Relaxed surfaces of Bi2MnTiO6 (P21)

Miller indices refer to the conventional cell with roughly a = 7.7 Å, b = 9.3 Å, c = 7.7 Å, beta = 88.9°. A slab's termination, or an adsorbate's site, needn't be the most stable one. Unless it was free, the lattice is the bulk crystal's, which may come from another functional.

A (010) slab (16 Bi, 8 Mn, 48 O and 8 Ti atoms, net moment 0.1 μB), relaxed in r2SCAN with the first 44 atoms held:
80
Lattice="7.6516 0 0 -0.0143 7.6416 0 0 0 34.4709" pbc="T T F"
Bi 1.502 5.637 12.236
Bi 1.737 1.546 12.283
Bi 5.743 5.502 12.322
Bi 5.632 1.824 12.381
O 7.565 1.848 13.472
O 5.598 0.01 13.612
O 1.943 3.739 13.622
O 5.59 3.736 13.606
O 3.849 1.859 13.689
O 7.578 5.692 13.734
O 1.982 0.041 13.807
O 3.861 5.66 13.909
Ti 3.652 3.761 14.319
Mn -0.002 3.711 14.412
Ti 3.818 7.513 14.372
Mn 7.544 7.627 14.471
O 3.496 3.647 16.06
O 3.933 7.521 16.113
O 0.092 3.248 16.338
O 7.204 0.124 16.421
Bi 6.135 2.004 17.169
Bi 5.901 6.096 17.216
Bi 1.894 2.139 17.255
Bi 2.005 5.817 17.314
O 0.072 5.794 18.406
O 2.048 3.906 18.539
O 2.04 7.632 18.545
O 5.695 3.903 18.555
O 3.788 5.783 18.622
O 0.059 1.95 18.667
O 5.656 7.601 18.741
O 3.776 1.982 18.842
Ti 3.819 0.129 19.306
Ti 3.985 3.881 19.252
Mn 7.639 3.93 19.345
Mn 0.093 0.015 19.404
O 3.705 0.12 21.047
O 4.142 3.994 20.993
O 7.545 4.394 21.271
O 0.434 7.517 21.355
Bi 1.737 1.546 22.149
Bi 1.502 5.637 22.102
Bi 5.632 1.824 22.247
Bi 5.743 5.502 22.188
Bi 1.902 5.871 7.748
Bi 5.853 5.953 7.7
O 3.9 5.934 8.62
O 5.724 4.109 8.707
O 0.034 5.949 8.831
O 2.025 0.011 8.857
O 5.765 0.003 8.997
O 2.051 4.18 8.992
O 3.883 2.057 9.223
Ti 3.85 0.259 9.517
Ti 3.936 3.851 9.461
Mn 0.005 3.748 9.574
Mn 0.023 0.187 9.655
O 0.048 1.891 10.047
O 3.735 0.086 11.238
O 4.133 4.066 11.179
O 7.524 4.423 11.435
O 0.443 7.438 11.491
O 7.586 1.844 23.381
O 5.583 0.021 23.533
O 3.798 1.853 23.456
O 5.576 3.725 23.481
O 1.965 3.761 23.488
O 7.569 5.695 23.619
O 1.983 7.62 23.586
O 3.875 5.655 23.998
Ti 3.645 3.73 24.199
Ti 3.763 7.527 24.245
Mn 0.043 3.721 24.326
Mn 7.53 7.621 24.405
O 3.601 0.358 25.949
O 3.439 3.246 25.896
O 0.446 2.98 26.195
O 0.603 0.291 26.276
Bi 6.588 1.555 26.699
Bi 2.23 1.761 26.881
